Relaxed structures from a DFT study of SiMe2Cl2 adsorbed on bare NiAl(110)

They can include metastable forms and reference structures, such as a clean host or a free molecule. Learned potentials proposed many of the starting structures, and made any amorphous part.

A slab (Al32C2Cl2H6Ni32Si), relaxed in r2SCAN+rVV10 with the first 32 atoms held:
75
Lattice="11.4299 0 0 -5.7149 8.0822 0 0 0 27" pbc="T T F"
Al 1.429 0 5
Al 4.286 0 5
Al 7.144 0 5
Al 10.001 0 5
Ni 0 2.021 5
Ni 2.857 2.021 5
Ni 5.715 2.021 5
Ni 8.572 2.021 5
Al -1.429 4.041 5
Al 1.429 4.041 5
Al 4.286 4.041 5
Al 7.144 4.041 5
Ni -2.857 6.062 5
Ni 0 6.062 5
Ni 2.857 6.062 5
Ni 5.715 6.062 5
Ni 0 0 7.021
Ni 2.857 0 7.021
Ni 5.715 0 7.021
Ni 8.572 0 7.021
Al -1.429 2.021 7.021
Al 1.429 2.021 7.021
Al 4.286 2.021 7.021
Al 7.144 2.021 7.021
Ni -2.857 4.041 7.021
Ni 0 4.041 7.021
Ni 2.857 4.041 7.021
Ni 5.715 4.041 7.021
Al -4.286 6.062 7.021
Al -1.429 6.062 7.021
Al 1.429 6.062 7.021
Al 4.286 6.062 7.021
Al 1.429 -0.001 9.043
Al 4.287 0 9.043
Al 7.144 0 9.043
Al 10.001 0.001 9.041
Ni 0 2.02 9.012
Ni 2.858 2.019 9.011
Ni 5.715 2.019 9.011
Ni 8.572 2.02 9.013
Al -1.429 4.042 9.043
Al 1.428 4.042 9.039
Al 4.286 4.04 9.041
Al 7.145 4.041 9.039
Ni -2.858 6.062 9.014
Ni 0.001 6.062 9.014
Ni 2.86 6.062 9.017
Ni 5.712 6.061 9.018
Ni 2.857 0.002 10.948
Ni 5.716 0.002 10.949
Ni 8.577 0.002 10.95
Ni 11.426 0.001 10.948
Ni -2.86 4.043 10.947
Ni 0.002 4.043 10.947
Ni 2.856 4.044 10.941
Ni 5.717 4.044 10.94
Al -1.429 2.025 11.135
Al 1.43 2.023 11.135
Al 4.287 2.023 11.142
Al 7.142 2.023 11.138
Al -4.284 6.063 11.139
Al -1.429 6.063 11.141
Al 1.428 6.064 11.14
Al 4.286 6.063 11.166
H 0.262 0.328 13.848
H 8.497 0.344 13.87
Cl 4.361 5.551 14.381
C 0.23 0.166 14.93
C 8.547 0.191 14.953
H -4.61 7.66 15.212
H 1.953 7.704 15.258
H 0.288 1.135 15.429
H 8.517 1.166 15.444
Si 4.385 7.376 15.382
Cl 4.397 6.946 17.392

A slab (Al32C2Cl2H6Ni32Si), relaxed in r2SCAN+rVV10 with the first 32 atoms held:
75
Lattice="11.4299 0 0 -5.7149 8.0822 0 0 0 27" pbc="T T F"
Al 1.429 0 5
Al 4.286 0 5
Al 7.144 0 5
Al 10.001 0 5
Ni 0 2.021 5
Ni 2.857 2.021 5
Ni 5.715 2.021 5
Ni 8.572 2.021 5
Al -1.429 4.041 5
Al 1.429 4.041 5
Al 4.286 4.041 5
Al 7.144 4.041 5
Ni -2.857 6.062 5
Ni 0 6.062 5
Ni 2.857 6.062 5
Ni 5.715 6.062 5
Ni 0 0 7.021
Ni 2.857 0 7.021
Ni 5.715 0 7.021
Ni 8.572 0 7.021
Al -1.429 2.021 7.021
Al 1.429 2.021 7.021
Al 4.286 2.021 7.021
Al 7.144 2.021 7.021
Ni -2.857 4.041 7.021
Ni 0 4.041 7.021
Ni 2.857 4.041 7.021
Ni 5.715 4.041 7.021
Al -4.286 6.062 7.021
Al -1.429 6.062 7.021
Al 1.429 6.062 7.021
Al 4.286 6.062 7.021
Al 1.428 0.001 9.042
Al 4.287 0.001 9.042
Al 7.143 0 9.042
Al 10.001 0.001 9.042
Ni -0.001 2.021 9.014
Ni 2.858 2.021 9.015
Ni 5.715 2.021 9.012
Ni 8.573 2.021 9.013
Al -1.429 4.042 9.043
Al 1.427 4.042 9.041
Al 4.286 4.042 9.041
Al 7.145 4.042 9.04
Ni -2.857 6.063 9.013
Ni 0 6.062 9.015
Ni 2.858 6.063 9.016
Ni 5.714 6.062 9.012
Ni 2.859 0.003 10.947
Ni 5.714 0 10.948
Ni 11.428 0 10.947
Ni 0.001 4.041 10.948
Ni 2.858 4.041 10.943
Ni 5.717 4.041 10.944
Ni 8.57 4.041 10.948
Ni 2.858 8.079 10.946
Al 1.427 2.021 11.141
Al 4.29 2.022 11.147
Al 7.144 2.017 11.135
Al 9.999 2.02 11.143
Al -4.286 6.065 11.134
Al -1.43 6.062 11.143
Al 1.427 6.062 11.143
Al 4.288 6.06 11.149
H 6.462 4.034 13.804
Cl 3.776 5.846 14.647
Cl 3.622 2.509 14.7
C 6.399 4.058 14.895
H 6.955 4.929 15.249
H 6.877 3.155 15.283
Si 4.641 4.145 15.442
C 4.401 4.188 17.273
H 3.341 4.239 17.524
H 4.822 3.291 17.731
H 4.899 5.062 17.699

A slab (Al32C2Cl2H6Ni32Si), relaxed in r2SCAN+rVV10 with the first 32 atoms held:
75
Lattice="11.4299 0 0 -5.7149 8.0822 0 0 0 27" pbc="T T F"
Al 1.429 0 5
Al 4.286 0 5
Al 7.144 0 5
Al 10.001 0 5
Ni 0 2.021 5
Ni 2.857 2.021 5
Ni 5.715 2.021 5
Ni 8.572 2.021 5
Al -1.429 4.041 5
Al 1.429 4.041 5
Al 4.286 4.041 5
Al 7.144 4.041 5
Ni -2.857 6.062 5
Ni 0 6.062 5
Ni 2.857 6.062 5
Ni 5.715 6.062 5
Ni 0 0 7.021
Ni 2.857 0 7.021
Ni 5.715 0 7.021
Ni 8.572 0 7.021
Al -1.429 2.021 7.021
Al 1.429 2.021 7.021
Al 4.286 2.021 7.021
Al 7.144 2.021 7.021
Ni -2.857 4.041 7.021
Ni 0 4.041 7.021
Ni 2.857 4.041 7.021
Ni 5.715 4.041 7.021
Al -4.286 6.062 7.021
Al -1.429 6.062 7.021
Al 1.429 6.062 7.021
Al 4.286 6.062 7.021
Al 1.428 0 9.041
Al 4.287 -0.001 9.042
Al 7.143 0 9.042
Al 10.001 0 9.043
Ni -0.001 2.02 9.013
Ni 2.858 2.019 9.015
Ni 5.715 2.02 9.012
Ni 8.573 2.02 9.014
Al -1.429 4.041 9.043
Al 1.428 4.041 9.042
Al 4.286 4.041 9.041
Al 7.144 4.041 9.042
Ni -2.857 6.061 9.013
Ni 0 6.061 9.014
Ni 2.858 6.062 9.015
Ni 5.715 6.061 9.012
Ni 0 0 10.948
Ni 2.857 0.002 10.944
Ni 5.714 0 10.947
Ni 0.001 4.041 10.948
Ni 2.859 4.041 10.943
Ni 5.713 4.04 10.947
Ni 8.571 4.041 10.948
Ni 2.858 8.08 10.947
Al 1.426 2.021 11.14
Al 4.288 2.019 11.146
Al 7.143 2.017 11.136
Al 10 2.02 11.142
Al -4.286 6.063 11.137
Al -1.429 6.062 11.144
Al 1.426 6.061 11.142
Al 4.288 6.062 11.145
H 6.11 3.963 13.813
Cl 3.4 2.162 14.632
Cl 3.306 5.501 14.755
C 6.054 3.902 14.903
H 6.595 3.008 15.222
H 6.552 4.781 15.318
Si 4.297 3.832 15.457
C 4.063 3.752 17.289
H 3.004 3.713 17.542
H 4.548 2.862 17.694
H 4.499 4.633 17.765

A slab (Al32C2Cl2H6Ni32Si), relaxed in r2SCAN+rVV10 with the first 32 atoms held:
75
Lattice="11.4299 0 0 -5.7149 8.0822 0 0 0 27" pbc="T T F"
Al 1.429 0 5
Al 4.286 0 5
Al 7.144 0 5
Al 10.001 0 5
Ni 0 2.021 5
Ni 2.857 2.021 5
Ni 5.715 2.021 5
Ni 8.572 2.021 5
Al -1.429 4.041 5
Al 1.429 4.041 5
Al 4.286 4.041 5
Al 7.144 4.041 5
Ni -2.857 6.062 5
Ni 0 6.062 5
Ni 2.857 6.062 5
Ni 5.715 6.062 5
Ni 0 0 7.021
Ni 2.857 0 7.021
Ni 5.715 0 7.021
Ni 8.572 0 7.021
Al -1.429 2.021 7.021
Al 1.429 2.021 7.021
Al 4.286 2.021 7.021
Al 7.144 2.021 7.021
Ni -2.857 4.041 7.021
Ni 0 4.041 7.021
Ni 2.857 4.041 7.021
Ni 5.715 4.041 7.021
Al -4.286 6.062 7.021
Al -1.429 6.062 7.021
Al 1.429 6.062 7.021
Al 4.286 6.062 7.021
Al 1.412 0.009 9.008
Al 4.29 0.014 9.044
Ni -0.008 2.031 9.002
Ni 8.6 2.017 8.988
Al 7.164 4.04 9.012
Al -1.432 4.056 9.018
Al 1.43 4.05 9.047
Al 4.274 4.055 9.044
Ni -2.866 6.076 8.997
Ni 5.729 6.056 9.005
Al 4.295 8.075 9.016
Al 7.135 0.011 9.062
Ni 2.856 2.043 9.073
Ni 5.702 2.03 9.077
Ni 0.015 6.081 9.085
Ni 2.836 6.052 9.069
Ni -0.001 0.001 10.941
Ni 8.629 0.005 10.919
Ni -2.851 4.044 10.941
Ni -0.04 4.046 10.918
Ni 5.775 4.048 10.899
Ni -2.94 8.078 10.892
Ni -0.016 8.076 11
Al -1.423 2.025 11.146
Al 1.394 2.024 11.098
Al 7.213 2.037 11.069
Ni 2.84 4.049 11.08
Al -1.472 6.04 11.085
Al -4.286 6.06 11.148
Al 4.314 6.063 11.085
Al 4.27 2.087 11.16
Al 1.434 6.085 11.26
Cl 4.965 0.956 13.053
Si 2.705 4.217 13.306
Cl 1.429 6.015 13.722
H 0.732 2.843 13.982
H 4.653 5.634 13.991
H 4.99 3.913 14.183
H 2.252 1.977 14.26
C 1.763 2.954 14.322
C 4.221 4.682 14.306
H 1.75 3.263 15.371
H 3.964 4.755 15.367

A slab (Al32C2Cl2H6Ni32Si), relaxed in rev-vdW-DF2 with the first 32 atoms held:
75
Lattice="11.5225 0 0 -5.7612 8.1476 0 0 0 27.2187" pbc="T T F"
Al 1.441 0 5.04
Al 4.321 0 5.04
Al 7.202 0 5.04
Al 10.082 0 5.04
Ni 0 2.037 5.04
Ni 2.88 2.037 5.04
Ni 5.761 2.037 5.04
Ni 8.641 2.037 5.04
Al -1.441 4.074 5.04
Al 1.441 4.074 5.04
Al 4.321 4.074 5.04
Al 7.202 4.074 5.04
Ni -2.88 6.111 5.04
Ni 0 6.111 5.04
Ni 2.88 6.111 5.04
Ni 5.761 6.111 5.04
Ni 0 0 7.078
Ni 2.88 0 7.078
Ni 5.761 0 7.078
Ni 8.641 0 7.078
Al -1.441 2.037 7.078
Al 1.441 2.037 7.078
Al 4.321 2.037 7.078
Al 7.202 2.037 7.078
Ni -2.88 4.074 7.078
Ni 0 4.074 7.078
Ni 2.88 4.074 7.078
Ni 5.761 4.074 7.078
Al -4.321 6.111 7.078
Al -1.441 6.111 7.078
Al 1.441 6.111 7.078
Al 4.321 6.111 7.078
Al 4.321 0 9.12
Al 7.201 -0.001 9.118
Al 10.082 0 9.116
Ni 0 2.036 9.081
Ni 2.881 2.035 9.08
Ni 5.761 2.035 9.081
Ni 8.641 2.036 9.082
Al -1.441 4.074 9.119
Al 1.439 4.074 9.115
Al 4.321 4.073 9.116
Al 7.203 4.074 9.115
Ni -2.881 6.111 9.083
Ni 0 6.111 9.083
Ni 2.883 6.11 9.087
Ni 5.759 6.11 9.086
Al -4.321 8.147 9.118
Ni 2.88 0.001 11.042
Ni 5.762 0.001 11.042
Ni 8.646 0.001 11.04
Ni 11.518 0.001 11.04
Ni -2.883 4.076 11.04
Ni 0.002 4.075 11.04
Ni 2.88 4.075 11.033
Ni 5.763 4.075 11.032
Al -1.441 2.041 11.234
Al 1.441 2.039 11.235
Al 4.322 2.039 11.244
Al 7.2 2.039 11.237
Al -4.32 6.112 11.24
Al -1.44 6.112 11.242
Al 1.439 6.112 11.239
Al 4.321 6.111 11.273
H 0.138 0.387 13.957
H 8.442 0.352 13.964
Cl 4.327 5.626 14.445
C 0.098 0.218 15.046
C 8.487 0.178 15.052
H 1.852 7.725 15.341
H -4.773 7.79 15.339
Si 4.305 7.452 15.479
H 8.432 1.149 15.567
H 0.127 1.193 15.556
Cl 4.316 6.986 17.495

A slab (Al32C2Cl2H6Ni32Si), relaxed in vdW-DF2 with the first 32 atoms held:
75
Lattice="11.7522 0 0 -5.8761 8.3101 0 0 0 27.7614" pbc="T T F"
Al 1.469 0 5.141
Al 4.407 0 5.141
Al 7.346 0 5.141
Al 10.283 0 5.141
Ni 0 2.078 5.141
Ni 2.938 2.078 5.141
Ni 5.876 2.078 5.141
Ni 8.814 2.078 5.141
Al -1.469 4.155 5.141
Al 1.469 4.155 5.141
Al 4.407 4.155 5.141
Al 7.346 4.155 5.141
Ni -2.938 6.233 5.141
Ni 0 6.233 5.141
Ni 2.938 6.233 5.141
Ni 5.876 6.233 5.141
Ni 0 0 7.219
Ni 2.938 0 7.219
Ni 5.876 0 7.219
Ni 8.814 0 7.219
Al -1.469 2.078 7.219
Al 1.469 2.078 7.219
Al 4.407 2.078 7.219
Al 7.346 2.078 7.219
Ni -2.938 4.155 7.219
Ni 0 4.155 7.219
Ni 2.938 4.155 7.219
Ni 5.876 4.155 7.219
Al -4.407 6.233 7.219
Al -1.469 6.233 7.219
Al 1.469 6.233 7.219
Al 4.407 6.233 7.219
Al 1.469 0 9.313
Al 4.407 0 9.314
Al 7.344 0 9.312
Al 10.283 0 9.31
Ni 0 2.077 9.251
Ni 2.938 2.076 9.252
Ni 5.876 2.077 9.251
Ni 8.814 2.077 9.251
Al -1.469 4.156 9.312
Al 1.468 4.155 9.31
Al 4.407 4.154 9.31
Al 7.346 4.155 9.31
Ni -2.939 6.233 9.254
Ni 0 6.233 9.253
Ni 2.938 6.232 9.252
Ni 5.876 6.233 9.252
Ni 2.937 0.001 11.282
Ni 5.877 0.001 11.282
Ni 8.816 0.001 11.28
Ni 11.749 0.001 11.281
Ni -2.94 4.157 11.28
Ni 0.001 4.157 11.28
Ni 2.938 4.155 11.274
Ni 5.876 4.156 11.274
Al -1.47 2.082 11.466
Al 1.47 2.079 11.471
Al 4.408 2.079 11.48
Al 7.344 2.08 11.471
Al -4.408 6.234 11.477
Al -1.469 6.234 11.477
Al 1.469 6.234 11.476
Al 4.407 6.232 11.482
H 0.091 0.382 14.387
H 8.608 0.378 14.374
Cl 4.35 5.795 15.062
C 0.045 0.275 15.475
C 8.645 0.272 15.462
H -4.953 8.025 15.803
H 1.889 8.021 15.783
H 0.08 1.27 15.926
H 8.605 1.267 15.912
Si 4.344 7.705 15.965
Cl 4.335 7.41 18.036

A slab (Al32C2Cl2H6Ni32Si), relaxed in rev-vdW-DF2 with the first 32 atoms held:
75
Lattice="11.5225 0 0 -5.7612 8.1476 0 0 0 27.2187" pbc="T T F"
Al 1.441 0 5.04
Al 4.321 0 5.04
Al 7.202 0 5.04
Al 10.082 0 5.04
Ni 0 2.037 5.04
Ni 2.88 2.037 5.04
Ni 5.761 2.037 5.04
Ni 8.641 2.037 5.04
Al -1.441 4.074 5.04
Al 1.441 4.074 5.04
Al 4.321 4.074 5.04
Al 7.202 4.074 5.04
Ni -2.88 6.111 5.04
Ni 0 6.111 5.04
Ni 2.88 6.111 5.04
Ni 5.761 6.111 5.04
Ni 0 0 7.078
Ni 2.88 0 7.078
Ni 5.761 0 7.078
Ni 8.641 0 7.078
Al -1.441 2.037 7.078
Al 1.441 2.037 7.078
Al 4.321 2.037 7.078
Al 7.202 2.037 7.078
Ni -2.88 4.074 7.078
Ni 0 4.074 7.078
Ni 2.88 4.074 7.078
Ni 5.761 4.074 7.078
Al -4.321 6.111 7.078
Al -1.441 6.111 7.078
Al 1.441 6.111 7.078
Al 4.321 6.111 7.078
Al 1.419 0.008 9.079
Al 4.323 0.015 9.121
Al 7.197 0.01 9.129
Ni -0.008 2.049 9.071
Ni 8.672 2.034 9.056
Ni 2.876 2.062 9.142
Al -1.445 4.09 9.092
Al 1.442 4.084 9.125
Al 4.308 4.086 9.118
Al 7.224 4.073 9.086
Ni -2.888 6.126 9.066
Ni 2.861 6.098 9.14
Ni 5.773 6.104 9.074
Al 4.33 8.141 9.091
Ni 5.749 2.046 9.158
Ni 0.014 6.128 9.152
Ni 8.695 0.006 11.009
Ni 11.519 0.001 11.034
Ni -2.872 4.08 11.036
Ni -0.044 4.08 11.008
Ni 5.822 4.082 10.985
Ni -2.97 8.143 10.978
Ni 0.003 8.142 11.075
Al 1.405 2.041 11.197
Al 7.273 2.055 11.174
Ni 2.866 4.083 11.178
Al -1.481 6.1 11.192
Al 4.348 6.113 11.182
Al -1.434 2.041 11.251
Al 4.298 2.095 11.257
Al -4.321 6.109 11.251
Al 1.443 6.135 11.357
Cl 5.071 1.034 13.175
Si 2.748 4.249 13.424
Cl 1.454 6.053 13.842
H 0.777 2.842 14.096
H 4.702 5.686 14.1
H 5.044 3.954 14.311
H 2.324 1.991 14.374
C 1.814 2.966 14.442
C 4.27 4.729 14.429
H 1.796 3.273 15.501
H 4.008 4.812 15.496

A slab (Al32C2Cl2H6Ni32Si), relaxed in vdW-DF2 with the first 32 atoms held:
75
Lattice="11.7522 0 0 -5.8761 8.3101 0 0 0 27.7614" pbc="T T F"
Al 1.469 0 5.141
Al 4.407 0 5.141
Al 7.346 0 5.141
Al 10.283 0 5.141
Ni 0 2.078 5.141
Ni 2.938 2.078 5.141
Ni 5.876 2.078 5.141
Ni 8.814 2.078 5.141
Al -1.469 4.155 5.141
Al 1.469 4.155 5.141
Al 4.407 4.155 5.141
Al 7.346 4.155 5.141
Ni -2.938 6.233 5.141
Ni 0 6.233 5.141
Ni 2.938 6.233 5.141
Ni 5.876 6.233 5.141
Ni 0 0 7.219
Ni 2.938 0 7.219
Ni 5.876 0 7.219
Ni 8.814 0 7.219
Al -1.469 2.078 7.219
Al 1.469 2.078 7.219
Al 4.407 2.078 7.219
Al 7.346 2.078 7.219
Ni -2.938 4.155 7.219
Ni 0 4.155 7.219
Ni 2.938 4.155 7.219
Ni 5.876 4.155 7.219
Al -4.407 6.233 7.219
Al -1.469 6.233 7.219
Al 1.469 6.233 7.219
Al 4.407 6.233 7.219
Ni -0.002 2.092 9.237
Ni 8.837 2.079 9.222
Ni -2.948 6.239 9.231
Ni 5.884 6.227 9.236
Al 1.452 0.009 9.272
Al 4.399 0.006 9.309
Al 7.355 0.011 9.278
Ni 2.953 2.108 9.345
Ni 5.845 2.086 9.342
Al 7.361 4.15 9.278
Al -1.48 4.167 9.278
Al 1.487 4.16 9.334
Al 4.384 4.165 9.338
Ni 0.012 6.224 9.268
Ni 2.918 6.215 9.312
Al 4.418 8.309 9.281
Ni 8.844 0.006 11.232
Ni -0.062 4.167 11.229
Ni 5.944 4.168 11.225
Ni -3.018 8.308 11.219
Ni 0.055 8.309 11.212
Ni 11.745 0.005 11.266
Ni -2.927 4.17 11.267
Al 1.426 2.083 11.413
Al 7.415 2.091 11.42
Al 4.438 6.242 11.398
Al -1.498 6.252 11.42
Al -1.471 2.081 11.477
Ni 2.911 4.187 11.499
Al -4.403 6.237 11.487
Al 4.399 2.112 11.625
Al 1.447 6.274 11.603
Cl 4.846 1.432 13.746
Si 2.76 4.405 13.81
Cl 1.44 6.274 14.141
H 0.708 3.107 14.47
H 4.667 5.899 14.503
H 2.188 2.18 14.798
C 1.735 3.173 14.836
H 5.049 4.19 14.781
C 4.261 4.944 14.845
H 1.71 3.503 15.879
H 3.963 5.053 15.892
